Relaxed structures from a DFT study of interstitial C at the 90° Shockley partial in Si (Fd-3m)

They can include metastable forms and reference structures, such as a clean host or a free molecule. Learned potentials proposed many of the starting structures, and made any amorphous part.

The defect in the dipole's cell (CSi576, charge +1, net moment 0.6 μB), relaxed in r2SCAN:
577
Lattice="18.8602 -18.9094 0.0129 21.0645 18.9094 -0.0214 0 0 15.3992" pbc="T T T"
Si 19.627 -16.15 0.025
Si 21.818 -15.348 0.024
Si 15.044 -13.018 0.018
Si 21.73 -12.989 0.016
Si 17.27 -12.215 0.019
Si 23.916 -12.161 0.011
Si 10.542 -9.871 0.02
Si 17.254 -9.848 0.015
Si 23.898 -9.817 0.005
Si 19.482 -9.058 0.011
Si 19.524 -6.696 0.011
Si 8.263 -5.881 0.015
Si 15.072 -5.903 0.007
Si 21.754 -5.901 0.006
Si 34.842 -3.675 0.035
Si 8.19 -3.508 0.004
Si 15.176 -3.536 0.006
Si 21.868 -3.544 0.008
Si 3.684 -2.753 0.026
Si 17.451 -2.763 0.005
Si 24.102 -2.744 0.003
Si 17.747 -0.413 0.014
Si 24.367 -0.393 0.021
Si 36.695 -0.426 0.014
Si 34.464 0.322 -0.004
Si 1.079 0.397 0.04
Si 19.986 0.394 0
Si 26.625 0.388 0.011
Si 20.256 2.745 0.008
Si 26.952 2.737 0.019
Si 33.958 2.66 0.011
Si 7.334 2.791 0.005
Si 13.741 2.888 0.016
Si 22.5 3.548 0.012
Si 36.176 3.523 0.002
Si 15.951 3.593 0.005
Si 16.016 5.928 0.005
Si 22.613 5.907 0.007
Si 29.329 5.857 0.037
Si 31.586 6.633 0.011
Si 18.226 6.7 0.002
Si 24.853 6.691 0.014
Si 18.253 9.046 0.004
Si 24.89 9.057 0.008
Si 13.854 9.809 0.015
Si 20.458 9.845 0
Si 27.125 9.839 0.017
Si 13.837 12.14 0.036
Si 20.428 12.201 0
Si 27.105 12.213 0.005
Si 16.037 12.906 0.01
Si 22.635 12.996 0
Si 22.541 15.356 0
Si 18.122 16.123 0.006
Si 3.345 -0.395 0.088
Si 7.628 0.429 0.078
Si 29.252 3.473 0.067
Si 13.35 0.606 0.265
Si 11.135 0.613 1.259
C 31.544 -0.247 1.393
Si 11.726 -3.427 1.81
Si 10.572 2.864 1.761
Si 16.3 -16.148 1.944
Si 18.506 -15.347 1.947
Si 18.411 -12.988 1.941
Si 25.02 -12.954 1.923
Si 13.893 -12.252 1.944
Si 20.621 -12.198 1.938
Si 13.893 -9.862 1.934
Si 20.597 -9.839 1.933
Si 27.19 -9.811 1.9
Si 16.132 -9.064 1.942
Si 29.41 -9.086 1.914
Si 9.43 -9.039 1.948
Si 22.807 -9.038 1.932
Si 29.413 -6.763 1.915
Si 16.172 -6.689 1.943
Si 22.848 -6.685 1.928
Si 9.439 -6.635 1.935
Si 18.42 -5.911 1.938
Si 25.067 -5.902 1.915
Si 11.692 -5.827 1.873
Si 18.529 -3.547 1.942
Si 25.18 -3.547 1.915
Si 33.748 -2.858 1.938
Si 20.78 -2.754 1.932
Si 27.41 -2.785 1.923
Si 14.065 -2.707 1.911
Si 33.321 -0.525 1.863
Si 21.019 -0.398 1.943
Si 27.787 -0.442 1.869
Si 23.266 0.408 1.923
Si 37.724 0.406 1.934
Si 16.965 2.745 1.935
Si 4.068 2.765 1.939
Si 23.593 2.756 1.94
Si 32.73 3.396 1.939
Si 19.189 3.539 1.935
Si 6.222 3.611 1.908
Si 12.707 3.724 1.92
Si 32.72 5.806 1.929
Si 19.297 5.894 1.929
Si 25.969 5.899 1.942
Si 12.731 6.031 1.925
Si 14.949 6.724 1.928
Si 21.518 6.697 1.931
Si 8.34 6.773 1.859
Si 14.958 9.05 1.933
Si 28.26 9.049 1.945
Si 21.558 9.058 1.929
Si 17.161 9.825 1.932
Si 23.78 9.853 1.931
Si 17.134 12.163 1.938
Si 23.76 12.218 1.928
Si 19.32 12.982 1.926
Si 25.982 13.016 1.93
Si 19.227 15.335 1.927
Si 21.409 16.145 1.925
Si 21.09 18.504 1.939
Si 31.595 -5.96 1.968
Si 31.567 -3.614 1.995
Si 4.838 -3.527 1.954
Si 7.063 -2.703 1.962
Si 14.533 -0.378 2.012
Si 4.475 0.418 2.009
Si 16.753 0.391 1.964
Si 30.394 2.674 2.008
Si 25.873 3.531 1.955
Si 28.23 6.656 1.971
Si 6.788 -0.337 2.113
Si 30.059 0.326 2.34
Si 11.234 -0.344 3.468
Si 9.463 3.683 3.695
Si 26.092 -9.065 3.833
Si 26.104 -6.735 3.843
Si 12.797 -6.633 3.829
Si 28.32 -6.033 3.84
Si 28.35 -3.725 3.847
Si 21.875 -3.543 3.847
Si 24.107 -2.75 3.836
Si 10.665 -2.651 3.758
Si 24.366 -0.397 3.812
Si 36.63 -0.412 3.825
Si 26.619 0.357 3.754
Si 34.362 0.372 3.78
Si 33.991 2.724 3.85
Si 13.68 2.777 3.827
Si 36.212 3.544 3.847
Si 9.445 6.009 3.761
Si 11.64 6.772 3.845
Si 11.639 9.093 3.846
Si 13.856 9.824 3.849
Si 22.529 15.348 3.849
Si 18.121 16.143 3.844
Si 19.632 -16.142 3.876
Si 21.822 -15.341 3.875
Si 15.064 -13.001 3.866
Si 21.726 -12.989 3.865
Si 17.287 -12.209 3.867
Si 23.921 -12.192 3.857
Si 10.548 -9.867 3.868
Si 17.265 -9.844 3.863
Si 23.891 -9.846 3.854
Si 19.491 -9.057 3.859
Si 12.778 -9.032 3.852
Si 19.532 -6.696 3.857
Si 15.06 -5.874 3.867
Si 21.759 -5.9 3.852
Si 8.327 -5.799 3.869
Si 34.825 -3.609 3.872
Si 15.136 -3.498 3.873
Si 8.316 -3.384 3.86
Si 3.663 -2.758 3.87
Si 17.431 -2.75 3.869
Si 3.333 -0.399 3.882
Si 17.717 -0.4 3.933
Si 1.101 0.409 3.865
Si 13.432 0.42 3.905
Si 19.98 0.394 3.895
Si 20.262 2.746 3.862
Si 26.995 2.702 3.873
Si 7.287 2.895 3.861
Si 15.898 3.539 3.854
Si 22.505 3.55 3.86
Si 29.354 5.833 3.909
Si 15.993 5.889 3.85
Si 22.621 5.913 3.856
Si 31.607 6.64 3.86
Si 18.207 6.674 3.853
Si 24.862 6.705 3.859
Si 18.245 9.023 3.851
Si 24.907 9.078 3.855
Si 20.448 9.835 3.852
Si 27.146 9.879 3.859
Si 13.841 12.153 3.857
Si 20.423 12.193 3.85
Si 27.148 12.267 3.852
Si 16.027 12.954 3.853
Si 22.627 12.99 3.851
Si 30.481 -2.85 3.966
Si 29.323 3.432 3.963
Si 7.695 0.605 4.13
Si 29.934 -0.606 4.542
Si 9.901 0.605 5.127
Si 27.732 -0.596 5.559
Si 10.438 2.85 5.628
Si 11.716 -3.436 5.744
Si 8.352 6.749 5.712
Si 16.293 -16.15 5.803
Si 18.502 -15.354 5.804
Si 18.407 -12.994 5.798
Si 25.015 -12.942 5.798
Si 13.94 -12.203 5.792
Si 20.618 -12.206 5.793
Si 13.917 -9.828 5.777
Si 20.589 -9.848 5.788
Si 27.194 -9.826 5.755
Si 22.798 -9.056 5.779
Si 29.402 -9.065 5.783
Si 9.431 -9.043 5.794
Si 16.153 -9.047 5.787
Si 16.189 -6.68 5.782
Si 22.828 -6.707 5.78
Si 29.407 -6.742 5.786
Si 9.438 -6.642 5.791
Si 31.616 -6.008 5.8
Si 18.436 -5.906 5.782
Si 25.039 -5.934 5.769
Si 11.686 -5.833 5.769
Si 31.6 -3.686 5.827
Si 25.111 -3.596 5.772
Si 4.821 -3.538 5.787
Si 18.551 -3.547 5.781
Si 27.321 -2.883 5.754
Si 20.805 -2.751 5.777
Si 33.726 -2.795 5.779
Si 7.034 -2.703 5.778
Si 14.025 -2.701 5.822
Si 21.099 -0.401 5.788
Si 33.481 -0.424 5.756
Si 4.307 0.411 5.84
Si 23.35 0.401 5.764
Si 37.72 0.403 5.752
Si 16.949 2.737 5.783
Si 4.065 2.776 5.792
Si 23.605 2.756 5.779
Si 19.179 3.531 5.78
Si 25.876 3.529 5.776
Si 32.858 3.52 5.801
Si 6.226 3.631 5.805
Si 12.652 3.581 5.753
Si 12.697 5.927 5.757
Si 19.293 5.889 5.777
Si 25.971 5.899 5.779
Si 32.782 5.891 5.784
Si 14.914 6.684 5.767
Si 21.515 6.692 5.777
Si 28.223 6.681 5.798
Si 14.94 9.024 5.766
Si 21.556 9.053 5.776
Si 28.256 9.065 5.784
Si 17.148 9.808 5.767
Si 23.777 9.848 5.777
Si 17.13 12.151 5.762
Si 23.754 12.212 5.774
Si 19.315 12.984 5.771
Si 25.974 13.009 5.773
Si 19.228 15.342 5.768
Si 21.414 16.15 5.774
Si 21.114 18.514 5.772
Si 6.52 -0.37 5.894
Si 16.589 0.396 5.855
Si 30.636 2.692 5.871
Si 14.267 -0.341 5.952
Si 31.301 0.39 6.103
Si 9.81 -0.375 7.314
Si 10.414 -2.681 7.601
Si 26.794 0.347 7.576
Si 9.458 3.675 7.589
Si 9.435 5.998 7.64
Si 19.623 -16.149 7.737
Si 21.816 -15.348 7.731
Si 15.063 -12.998 7.725
Si 21.728 -12.989 7.721
Si 17.285 -12.204 7.725
Si 23.915 -12.16 7.715
Si 10.55 -9.859 7.722
Si 17.262 -9.837 7.718
Si 23.898 -9.817 7.708
Si 12.787 -9.052 7.704
Si 19.489 -9.052 7.715
Si 26.106 -9.035 7.681
Si 12.82 -6.667 7.68
Si 19.529 -6.69 7.714
Si 26.135 -6.694 7.694
Si 8.264 -5.879 7.715
Si 15.078 -5.898 7.709
Si 21.759 -5.898 7.708
Si 28.349 -5.932 7.709
Si 28.404 -3.588 7.709
Si 34.836 -3.646 7.669
Si 8.189 -3.506 7.705
Si 15.181 -3.532 7.708
Si 21.875 -3.537 7.711
Si 3.684 -2.75 7.729
Si 17.458 -2.76 7.706
Si 24.112 -2.744 7.7
Si 17.761 -0.412 7.715
Si 24.474 -0.4 7.655
Si 36.726 -0.413 7.699
Si 20.008 0.39 7.698
Si 34.519 0.368 7.683
Si 20.26 2.743 7.704
Si 27.02 2.711 7.669
Si 34.005 2.704 7.733
Si 7.331 2.792 7.706
Si 13.739 2.887 7.714
Si 22.503 3.544 7.699
Si 29.323 3.462 7.715
Si 36.215 3.544 7.722
Si 15.949 3.593 7.701
Si 16.015 5.926 7.693
Si 22.614 5.905 7.701
Si 29.354 5.855 7.706
Si 11.641 6.741 7.679
Si 18.224 6.699 7.698
Si 24.853 6.69 7.699
Si 31.606 6.65 7.706
Si 18.254 9.044 7.694
Si 11.641 9.065 7.683
Si 24.891 9.057 7.701
Si 13.859 9.795 7.693
Si 20.457 9.848 7.698
Si 27.122 9.85 7.705
Si 13.85 12.12 7.699
Si 20.428 12.205 7.697
Si 27.103 12.221 7.7
Si 16.036 12.926 7.678
Si 22.635 13.001 7.7
Si 22.54 15.36 7.702
Si 18.124 16.132 7.689
Si 30.623 -2.882 7.788
Si 3.336 -0.393 7.803
Si 1.066 0.397 7.767
Si 7.626 0.429 7.781
Si 13.348 0.605 7.966
Si 31.184 -0.631 8.208
Si 11.134 0.611 8.958
Si 33.303 -0.644 9.408
Si 11.727 -3.426 9.51
Si 10.572 2.861 9.46
Si 25.017 -12.957 9.625
Si 13.886 -12.261 9.648
Si 20.616 -12.201 9.644
Si 13.891 -9.867 9.638
Si 20.595 -9.842 9.638
Si 27.185 -9.817 9.604
Si 16.131 -9.067 9.645
Si 29.4 -9.09 9.622
Si 9.43 -9.037 9.647
Si 22.806 -9.038 9.635
Si 29.402 -6.766 9.627
Si 16.173 -6.689 9.646
Si 22.848 -6.685 9.633
Si 9.44 -6.633 9.636
Si 18.422 -5.909 9.64
Si 25.066 -5.897 9.622
Si 11.693 -5.825 9.574
Si 18.535 -3.545 9.644
Si 25.171 -3.542 9.628
Si 33.779 -2.927 9.61
Si 20.789 -2.75 9.633
Si 27.394 -2.765 9.639
Si 14.066 -2.705 9.611
Si 21.073 -0.398 9.626
Si 27.661 -0.415 9.62
Si 23.349 0.397 9.586
Si 16.967 2.749 9.632
Si 4.066 2.763 9.643
Si 23.608 2.751 9.615
Si 32.717 3.383 9.643
Si 19.192 3.54 9.631
Si 25.884 3.519 9.598
Si 6.22 3.609 9.611
Si 12.707 3.721 9.618
Si 32.712 5.8 9.631
Si 19.297 5.896 9.626
Si 25.973 5.893 9.614
Si 12.732 6.027 9.622
Si 14.952 6.712 9.619
Si 21.519 6.696 9.626
Si 28.226 6.674 9.628
Si 8.337 6.769 9.561
Si 14.965 9.033 9.614
Si 21.556 9.057 9.626
Si 28.257 9.061 9.625
Si 17.162 9.823 9.617
Si 23.779 9.85 9.626
Si 17.135 12.161 9.61
Si 23.758 12.216 9.627
Si 19.318 12.984 9.622
Si 25.981 13.015 9.63
Si 19.221 15.337 9.618
Si 21.403 16.145 9.626
Si 16.289 -16.163 9.67
Si 18.497 -15.355 9.663
Si 18.405 -12.996 9.651
Si 31.621 -6.086 9.656
Si 31.635 -3.782 9.674
Si 4.835 -3.529 9.656
Si 7.061 -2.704 9.663
Si 14.537 -0.377 9.709
Si 4.472 0.416 9.717
Si 16.758 0.394 9.66
Si 37.652 0.383 9.682
Si 30.369 2.687 9.69
Si 21.046 18.499 9.663
Si 6.786 -0.339 9.816
Si 29.881 0.365 9.798
Si 11.237 -0.344 11.166
Si 9.463 3.677 11.395
Si 26.103 -9.041 11.536
Si 26.129 -6.701 11.547
Si 12.796 -6.636 11.53
Si 34.858 -3.67 11.548
Si 10.665 -2.651 11.458
Si 24.105 -2.74 11.547
Si 24.358 -0.386 11.545
Si 34.051 0.236 11.538
Si 26.593 0.412 11.528
Si 13.683 2.777 11.525
Si 22.516 3.544 11.546
Si 22.624 5.908 11.548
Si 9.444 6.001 11.46
Si 24.867 6.695 11.545
Si 11.639 6.759 11.543
Si 18.241 9.029 11.547
Si 11.639 9.076 11.543
Si 24.908 9.07 11.547
Si 13.87 9.761 11.545
Si 13.87 12.07 11.548
Si 20.418 12.191 11.549
Si 27.148 12.261 11.55
Si 16.04 12.906 11.542
Si 22.52 15.343 11.55
Si 18.123 16.136 11.545
Si 19.633 -16.147 11.582
Si 21.823 -15.34 11.578
Si 15.026 -13.051 11.572
Si 21.729 -12.986 11.567
Si 17.256 -12.237 11.572
Si 23.924 -12.183 11.559
Si 10.544 -9.872 11.57
Si 17.25 -9.866 11.565
Si 23.901 -9.833 11.555
Si 19.479 -9.068 11.562
Si 12.772 -9.037 11.553
Si 19.527 -6.704 11.559
Si 28.343 -5.958 11.55
Si 15.058 -5.876 11.567
Si 21.755 -5.9 11.555
Si 8.326 -5.801 11.569
Si 28.412 -3.619 11.558
Si 15.136 -3.498 11.573
Si 21.874 -3.542 11.555
Si 8.315 -3.386 11.56
Si 30.629 -2.913 11.596
Si 3.657 -2.763 11.572
Si 17.431 -2.748 11.568
Si 3.321 -0.405 11.585
Si 17.731 -0.398 11.623
Si 36.47 -0.444 11.555
Si 1.083 0.402 11.573
Si 13.435 0.42 11.602
Si 20.002 0.393 11.576
Si 33.897 2.629 11.57
Si 20.27 2.746 11.555
Si 26.946 2.754 11.557
Si 7.288 2.89 11.561
Si 15.901 3.543 11.553
Si 29.24 3.518 11.594
Si 36.142 3.481 11.561
Si 15.993 5.894 11.552
Si 29.322 5.887 11.573
Si 31.589 6.632 11.558
Si 18.208 6.678 11.55
Si 20.447 9.834 11.551
Si 27.146 9.871 11.554
Si 22.624 12.986 11.551
Si 30.803 -0.585 11.694
Si 7.701 0.602 11.829
Si 9.906 0.603 12.826
Si 10.441 2.848 13.328
Si 11.716 -3.437 13.443
Si 37.653 0.374 13.442
Si 8.349 6.741 13.409
Si 16.274 -16.173 13.499
Si 18.486 -15.364 13.501
Si 18.4 -13.002 13.495
Si 25.015 -12.946 13.496
Si 13.878 -12.267 13.491
Si 20.613 -12.205 13.491
Si 13.887 -9.873 13.475
Si 20.592 -9.845 13.487
Si 27.189 -9.837 13.451
Si 16.128 -9.075 13.485
Si 29.394 -9.085 13.475
Si 9.426 -9.046 13.494
Si 22.804 -9.042 13.478
Si 29.399 -6.767 13.475
Si 16.175 -6.7 13.481
Si 22.844 -6.687 13.479
Si 9.436 -6.645 13.49
Si 31.627 -6.121 13.478
Si 18.424 -5.917 13.481
Si 25.06 -5.893 13.469
Si 11.684 -5.834 13.467
Si 31.657 -3.83 13.473
Si 18.541 -3.555 13.48
Si 4.821 -3.546 13.486
Si 25.161 -3.539 13.473
Si 33.789 -2.951 13.491
Si 20.794 -2.754 13.479
Si 27.382 -2.766 13.468
Si 7.033 -2.706 13.476
Si 14.025 -2.7 13.52
Si 21.078 -0.402 13.492
Si 27.616 -0.412 13.462
Si 4.316 0.408 13.531
Si 16.593 0.399 13.547
Si 23.318 0.408 13.484
Si 16.953 2.741 13.482
Si 30.35 2.692 13.52
Si 4.07 2.772 13.489
Si 23.589 2.761 13.485
Si 32.703 3.373 13.499
Si 19.186 3.532 13.476
Si 25.852 3.546 13.49
Si 6.228 3.628 13.503
Si 12.656 3.577 13.452
Si 32.703 5.792 13.486
Si 12.7 5.922 13.457
Si 19.295 5.892 13.476
Si 25.96 5.91 13.484
Si 14.916 6.681 13.478
Si 21.52 6.688 13.474
Si 28.214 6.681 13.504
Si 14.942 9.018 13.487
Si 21.557 9.049 13.474
Si 28.251 9.063 13.488
Si 17.149 9.803 13.475
Si 23.78 9.839 13.475
Si 17.128 12.145 13.476
Si 23.754 12.204 13.472
Si 19.312 12.978 13.474
Si 25.975 13 13.474
Si 19.219 15.334 13.475
Si 21.405 16.144 13.476
Si 21.075 18.503 13.467
Si 33.273 -0.679 13.636
Si 6.525 -0.373 13.589
Si 14.27 -0.339 13.648
Si 29.839 0.375 13.556
Si 31.257 -0.703 15.023
Si 9.813 -0.375 15.013
Si 10.414 -2.682 15.3
Si 9.46 3.674 15.287
Si 9.437 5.997 15.338
Si 12.778 -9.061 15.401
Si 26.105 -9.039 15.375
Si 12.816 -6.674 15.377
Si 26.135 -6.699 15.386
Si 28.348 -5.948 15.393
Si 28.409 -3.609 15.383
Si 30.633 -2.951 15.357
Si 11.643 6.737 15.376
Si 11.643 9.06 15.379
